Relaxed structures from a DFT study of these cases:
- (cyclopentadienyl)tris(dimethylamido)hafnium adsorbed on a full inhibitor layer of aniline (bound by aniline → C6H6N* + ½ H2; 1.9 per nm²), less one molecule per cell, on bare Ru(0001)
- the reaction HfCp(NMe2)3 → Hf(C5H5)(NMe2)2* + NMe2* (HfCp(NMe2)3 = (cyclopentadienyl)tris(dimethylamido)hafnium) at a full inhibitor layer of aniline (bound by aniline → C6H6N* + ½ H2; 1.9 per nm²) on bare Ru(0001)
- the reaction HfCp(NMe2)3 → C11H22HfN3* + H* (by C-H scission; HfCp(NMe2)3 = (cyclopentadienyl)tris(dimethylamido)hafnium) at a full inhibitor layer of aniline (bound by aniline → C6H6N* + ½ H2; 1.9 per nm²), less one molecule per cell, on bare Ru(0001)
- the reaction HfCp(NMe2)3 → C11H22HfN3* + H* (by C-H scission; HfCp(NMe2)3 = (cyclopentadienyl)tris(dimethylamido)hafnium) at a full inhibitor layer of aniline (bound by aniline → C6H6N* + ½ H2; 1.9 per nm²) on bare Ru(0001)
- (cyclopentadienyl)tris(dimethylamido)hafnium adsorbed on a full inhibitor layer of aniline (bound by aniline → C6H6N* + ½ H2; 1.9 per nm²) on bare Ru(0001)
- the reaction [C6H5N]H* + HfCp(NMe2)3 → [C6H5N]Hf(C5H5)(NMe2)2* + HNMe2 (HfCp(NMe2)3 = (cyclopentadienyl)tris(dimethylamido)hafnium) at a full inhibitor layer of aniline (bound by aniline → C6H6N* + ½ H2; 1.9 per nm²) on bare Ru(0001)

They can include metastable forms and reference structures, such as a clean host or a free molecule. Learned potentials proposed many of the starting structures, and made any amorphous part.

A slab (C23H35HfN5Ru100), relaxed in r2SCAN+rVV10 with the first 50 atoms held:
164
Lattice="13.485 0 0 -6.7425 11.6784 0 0 0 27.5" pbc="T T F"
Ru 0 1.557 6
Ru 2.697 1.557 6
Ru 5.394 1.557 6
Ru 8.091 1.557 6
Ru 10.788 1.557 6
Ru -1.349 3.893 6
Ru 1.348 3.893 6
Ru 4.045 3.893 6
Ru 6.742 3.893 6
Ru 9.439 3.893 6
Ru -2.697 6.229 6
Ru 0 6.229 6
Ru 2.697 6.229 6
Ru 5.394 6.229 6
Ru 8.091 6.229 6
Ru -4.046 8.564 6
Ru -1.349 8.564 6
Ru 1.348 8.564 6
Ru 4.045 8.564 6
Ru 6.742 8.564 6
Ru -5.394 10.9 6
Ru -2.697 10.9 6
Ru 0 10.9 6
Ru 2.697 10.9 6
Ru 5.394 10.9 6
Ru 1.348 0.779 8.126
Ru 4.045 0.779 8.126
Ru 6.742 0.779 8.126
Ru 9.439 0.779 8.126
Ru 12.136 0.779 8.126
Ru 0 3.114 8.126
Ru 2.697 3.114 8.126
Ru 5.394 3.114 8.126
Ru 8.091 3.114 8.126
Ru 10.788 3.114 8.126
Ru -1.349 5.45 8.126
Ru 1.348 5.45 8.126
Ru 4.045 5.45 8.126
Ru 6.742 5.45 8.126
Ru 9.439 5.45 8.126
Ru -2.697 7.786 8.126
Ru 0 7.786 8.126
Ru 2.697 7.786 8.126
Ru 5.394 7.786 8.126
Ru 8.091 7.786 8.126
Ru -4.046 10.121 8.126
Ru -1.349 10.121 8.126
Ru 1.348 10.121 8.126
Ru 4.045 10.121 8.126
Ru 6.742 10.121 8.126
Ru 2.686 1.553 10.238
Ru 8.096 1.552 10.249
Ru 1.343 3.903 10.238
Ru 9.456 3.89 10.241
Ru 2.708 6.234 10.236
Ru 5.394 6.228 10.224
Ru -1.355 8.557 10.234
Ru 1.353 8.558 10.242
Ru 4.047 8.565 10.243
Ru -5.392 10.909 10.246
Ru -2.695 10.903 10.224
Ru 2.698 10.916 10.239
Ru 5.394 10.917 10.243
Ru -0.021 1.554 10.28
Ru 5.393 1.551 10.259
Ru 10.809 1.572 10.275
Ru -1.354 3.877 10.259
Ru 4.05 3.895 10.255
Ru 6.736 3.89 10.254
Ru -2.695 6.229 10.266
Ru 0.016 6.219 10.258
Ru 8.081 6.233 10.277
Ru -4.044 8.559 10.262
Ru 6.744 8.562 10.26
Ru -0.009 10.908 10.25
Ru 1.355 0.783 12.271
Ru 4.034 0.813 12.333
Ru 6.784 0.788 12.348
Ru 9.433 0.754 12.26
Ru 2.693 3.117 12.263
Ru 5.39 3.112 12.291
Ru 8.09 3.102 12.259
Ru 4.028 5.429 12.345
Ru 6.756 5.421 12.338
Ru -1.333 5.496 12.298
Ru 9.46 5.461 12.274
Ru -2.665 7.752 12.294
Ru 0.012 7.797 12.286
Ru 2.671 7.84 12.316
Ru 5.376 7.827 12.319
Ru -4.04 10.125 12.316
Ru -1.308 10.073 12.326
Ru 1.385 10.116 12.263
Ru 4.01 10.131 12.263
Ru 6.746 10.14 12.266
Ru 0.034 3.079 12.369
Ru 1.285 5.428 12.374
Ru 8.097 7.796 12.367
Ru 12.122 0.725 12.484
Ru 10.737 3.136 12.479
H 1.348 7.066 13.344
C 0.325 4.943 14.238
H 8.101 3.109 14.346
H 2.474 3.349 14.33
H -0.726 5.326 14.32
H 9.37 5.338 14.293
C 5.379 4.894 14.445
C 6.713 7.006 14.445
C 4.222 7.058 14.415
C -2.475 9.499 14.416
H 6.698 10.319 14.408
C -3.645 11.644 14.407
C -1.168 11.626 14.446
C 4.329 0.69 14.454
N 6.736 0.651 14.508
N 0.347 3.507 14.47
C 4.153 5.628 14.49
C 6.656 5.558 14.483
N 7.876 7.72 14.514
C 5.474 7.752 14.45
C -3.718 10.214 14.456
C -1.214 10.178 14.476
H 4.047 10.217 14.476
N 10.215 3.41 14.613
H 7.499 0.002 14.707
N 12.047 0.257 14.655
H 2.211 0.514 14.68
H 5.362 3.841 14.737
H 3.331 7.621 14.696
H -2.489 8.436 14.671
H 9.947 0.038 14.833
H 9.021 1.666 14.778
H 8.637 7.111 14.804
H -0.339 9.648 14.842
H 4.357 1.681 14.895
C 8.968 2.737 14.949
H 3.27 5.179 14.921
H 5.515 8.736 14.892
H -4.59 9.715 14.866
Hf 12.067 2.397 15.002
C 1.627 3.123 15.026
C 10.059 4.805 14.994
H 7.477 5.038 14.954
H -2.486 5.352 15.004
H 0.867 5.496 15.024
C 4.123 11.172 15.042
H 0.612 0.131 15.095
C 6.473 11.179 15.079
H 1.66 2.065 15.254
H 1.843 3.685 15.946
H 8.676 2.924 15.993
H 9.572 4.898 15.975
H 6.339 10.742 16.077
H 4.15 10.899 16.107
C -0.556 3.41 17.241
H 0.11 4.258 17.183
H 0.825 1.651 17.286
C -0.181 2.042 17.274
C -1.955 3.478 17.315
C 12.124 1.281 17.392
C 11.023 2.155 17.386
H -2.533 4.386 17.354
H 12.075 0.21 17.491
H 9.987 1.868 17.483

A slab (C23H35HfN5Ru100), relaxed in r2SCAN+rVV10 with the first 50 atoms held:
164
Lattice="13.485 0 0 -6.7425 11.6784 0 0 0 27.5" pbc="T T F"
Ru 0 1.557 6
Ru 2.697 1.557 6
Ru 5.394 1.557 6
Ru 8.091 1.557 6
Ru 10.788 1.557 6
Ru -1.349 3.893 6
Ru 1.348 3.893 6
Ru 4.045 3.893 6
Ru 6.742 3.893 6
Ru 9.439 3.893 6
Ru -2.697 6.229 6
Ru 0 6.229 6
Ru 2.697 6.229 6
Ru 5.394 6.229 6
Ru 8.091 6.229 6
Ru -4.046 8.564 6
Ru -1.349 8.564 6
Ru 1.348 8.564 6
Ru 4.045 8.564 6
Ru 6.742 8.564 6
Ru -5.394 10.9 6
Ru -2.697 10.9 6
Ru 0 10.9 6
Ru 2.697 10.9 6
Ru 5.394 10.9 6
Ru 1.348 0.779 8.126
Ru 4.045 0.779 8.126
Ru 6.742 0.779 8.126
Ru 9.439 0.779 8.126
Ru 12.136 0.779 8.126
Ru 0 3.114 8.126
Ru 2.697 3.114 8.126
Ru 5.394 3.114 8.126
Ru 8.091 3.114 8.126
Ru 10.788 3.114 8.126
Ru -1.349 5.45 8.126
Ru 1.348 5.45 8.126
Ru 4.045 5.45 8.126
Ru 6.742 5.45 8.126
Ru 9.439 5.45 8.126
Ru -2.697 7.786 8.126
Ru 0 7.786 8.126
Ru 2.697 7.786 8.126
Ru 5.394 7.786 8.126
Ru 8.091 7.786 8.126
Ru -4.046 10.121 8.126
Ru -1.349 10.121 8.126
Ru 1.348 10.121 8.126
Ru 4.045 10.121 8.126
Ru 6.742 10.121 8.126
Ru 2.684 1.551 10.238
Ru 8.096 1.551 10.248
Ru 1.342 3.897 10.234
Ru 9.456 3.891 10.242
Ru 0.012 6.219 10.244
Ru 2.71 6.23 10.233
Ru 5.396 6.226 10.223
Ru -1.354 8.553 10.243
Ru 1.351 8.56 10.242
Ru 4.044 8.563 10.244
Ru -5.392 10.908 10.245
Ru -2.695 10.902 10.225
Ru 2.698 10.917 10.235
Ru 5.393 10.916 10.246
Ru -0.022 1.553 10.278
Ru 5.392 1.552 10.259
Ru 10.808 1.572 10.276
Ru -1.355 3.877 10.259
Ru 4.052 3.893 10.255
Ru 6.735 3.889 10.255
Ru -2.695 6.228 10.266
Ru 8.081 6.232 10.278
Ru -4.046 8.558 10.26
Ru 6.744 8.561 10.259
Ru -0.008 10.909 10.255
Ru 1.355 0.785 12.273
Ru 4.027 0.816 12.338
Ru 6.785 0.789 12.348
Ru 9.43 0.751 12.26
Ru 2.689 3.117 12.26
Ru 5.391 3.112 12.294
Ru 8.09 3.101 12.26
Ru 1.292 5.435 12.316
Ru 4.019 5.436 12.339
Ru 6.758 5.421 12.337
Ru -1.308 5.504 12.301
Ru 9.462 5.462 12.275
Ru -2.669 7.757 12.295
Ru 0.019 7.781 12.295
Ru 2.666 7.806 12.316
Ru 5.372 7.829 12.314
Ru -4.043 10.126 12.311
Ru -1.322 10.08 12.321
Ru 1.382 10.114 12.285
Ru 4.026 10.134 12.26
Ru 6.745 10.141 12.266
Ru 0.032 3.087 12.372
Ru 8.094 7.798 12.367
Ru 12.122 0.733 12.476
Ru 10.734 3.138 12.478
H 1.344 8.568 13.414
C 0.313 5.022 14.196
H 8.095 3.117 14.344
H 2.466 3.405 14.309
H -0.741 5.397 14.305
H 9.36 5.354 14.28
C 3.081 0.011 14.404
C 5.387 4.893 14.442
C 6.705 7.015 14.442
C 4.213 7.05 14.418
C 5.462 7.753 14.446
C -2.52 9.53 14.425
H 6.678 10.342 14.423
C -1.186 11.641 14.449
C 4.322 0.718 14.459
N 6.728 0.65 14.508
N 0.34 3.581 14.454
C 4.157 5.622 14.488
C 6.658 5.567 14.481
N 7.865 7.735 14.512
C -1.253 10.194 14.476
H 4.062 10.247 14.485
C -3.752 10.258 14.455
N 10.208 3.425 14.608
N 12.047 0.295 14.654
H 2.201 0.573 14.673
H 5.375 3.842 14.735
H 3.318 7.601 14.706
H -2.546 8.468 14.681
H 0.741 11.667 14.703
H 9.944 0.068 14.801
H 9.017 1.681 14.795
H 8.628 7.131 14.807
H -0.384 9.654 14.837
H 4.361 1.712 14.892
H 3.276 5.166 14.914
H 5.497 8.739 14.886
H -4.633 9.767 14.855
Hf 12.073 2.441 14.995
C 8.962 2.752 14.952
C 1.619 3.198 15.011
C 10.053 4.823 14.98
H 7.483 5.052 14.952
H -2.493 5.37 14.987
H 0.863 5.597 14.961
C 4.12 11.212 15.036
H 0.612 0.152 15.095
C 6.466 11.21 15.086
H 1.645 2.142 15.255
H 1.846 3.772 15.921
H 8.67 2.953 15.993
H 9.566 4.922 15.96
H 6.327 10.786 16.09
H 4.129 10.958 16.106
C -0.542 3.458 17.227
H 0.126 4.303 17.165
H 0.83 1.693 17.275
C -0.174 2.088 17.264
C -1.941 3.533 17.305
H -2.514 4.443 17.344
C 12.128 1.333 17.39
C 11.031 2.212 17.386
H 12.074 0.262 17.493
H 9.995 1.929 17.487

A slab (C12H12N2Ru100), relaxed in r2SCAN+rVV10 with the first 50 atoms held:
126
Lattice="13.485 0 0 -6.7425 11.6784 0 0 0 22.5" pbc="T T F"
Ru 0 1.557 6
Ru 2.697 1.557 6
Ru 5.394 1.557 6
Ru 8.091 1.557 6
Ru 10.788 1.557 6
Ru -1.349 3.893 6
Ru 1.348 3.893 6
Ru 4.045 3.893 6
Ru 6.742 3.893 6
Ru 9.439 3.893 6
Ru -2.697 6.229 6
Ru 0 6.229 6
Ru 2.697 6.229 6
Ru 5.394 6.229 6
Ru 8.091 6.229 6
Ru -4.046 8.564 6
Ru -1.349 8.564 6
Ru 1.348 8.564 6
Ru 4.045 8.564 6
Ru 6.742 8.564 6
Ru -5.394 10.9 6
Ru -2.697 10.9 6
Ru 0 10.9 6
Ru 2.697 10.9 6
Ru 5.394 10.9 6
Ru 1.348 0.779 8.126
Ru 4.045 0.779 8.126
Ru 6.742 0.779 8.126
Ru 9.439 0.779 8.126
Ru 12.136 0.779 8.126
Ru 0 3.114 8.126
Ru 2.697 3.114 8.126
Ru 5.394 3.114 8.126
Ru 8.091 3.114 8.126
Ru 10.788 3.114 8.126
Ru -1.349 5.45 8.126
Ru 1.348 5.45 8.126
Ru 4.045 5.45 8.126
Ru 6.742 5.45 8.126
Ru 9.439 5.45 8.126
Ru -2.697 7.786 8.126
Ru 0 7.786 8.126
Ru 2.697 7.786 8.126
Ru 5.394 7.786 8.126
Ru 8.091 7.786 8.126
Ru -4.046 10.121 8.126
Ru -1.349 10.121 8.126
Ru 1.348 10.121 8.126
Ru 4.045 10.121 8.126
Ru 6.742 10.121 8.126
Ru 2.687 1.563 10.247
Ru -1.344 3.891 10.247
Ru 1.347 3.898 10.243
Ru 4.049 3.894 10.248
Ru 6.746 3.884 10.243
Ru 2.698 6.234 10.249
Ru 5.391 6.228 10.228
Ru 4.04 8.565 10.242
Ru -2.697 10.901 10.227
Ru -0.005 1.563 10.261
Ru 5.396 1.551 10.259
Ru 8.096 1.552 10.259
Ru 10.795 1.557 10.253
Ru 9.444 3.894 10.255
Ru -2.696 6.228 10.265
Ru 0.006 6.226 10.256
Ru 8.086 6.231 10.262
Ru -4.044 8.56 10.263
Ru -1.348 8.554 10.251
Ru 1.348 8.568 10.258
Ru 6.744 8.561 10.252
Ru -5.395 10.904 10.255
Ru -0.001 10.904 10.264
Ru 2.701 10.905 10.253
Ru 5.397 10.902 10.251
Ru 1.306 0.817 12.311
Ru 4.026 0.829 12.314
Ru 6.77 0.799 12.348
Ru 9.476 0.775 12.3
Ru 12.141 0.768 12.308
Ru 0.011 3.117 12.306
Ru 2.651 3.138 12.279
Ru 5.399 3.117 12.291
Ru 8.15 3.099 12.285
Ru 10.794 3.117 12.305
Ru 1.323 5.441 12.298
Ru 4.027 5.44 12.337
Ru 6.776 5.4 12.333
Ru 9.486 5.427 12.293
Ru -1.336 5.452 12.308
Ru -2.661 7.733 12.306
Ru 0.033 7.748 12.296
Ru 2.656 7.816 12.308
Ru 5.386 7.821 12.318
Ru -4.051 10.13 12.319
Ru -1.319 10.082 12.34
Ru 1.398 10.101 12.291
Ru 4.041 10.157 12.297
Ru 6.715 10.157 12.289
Ru 8.11 7.786 12.356
C 2.952 0.028 14.418
C 5.447 0.064 14.438
C 4.178 0.768 14.448
C 5.541 4.795 14.437
C 4.304 6.923 14.427
C 6.798 6.947 14.441
C 5.536 7.665 14.447
C -2.551 9.588 14.444
N 6.59 0.807 14.471
C 4.285 5.492 14.486
C 6.788 5.499 14.487
N 7.955 7.666 14.483
C -3.811 10.276 14.469
C -1.302 10.289 14.491
H 2.036 0.559 14.688
H 5.559 3.738 14.71
H 3.394 7.453 14.711
H -2.546 8.531 14.717
H 7.383 0.243 14.777
H 8.728 7.055 14.751
H 4.18 1.773 14.854
H 3.416 4.991 14.896
H 7.669 4.991 14.868
H 5.546 8.662 14.874
H -4.681 9.752 14.851
H -0.425 9.789 14.89
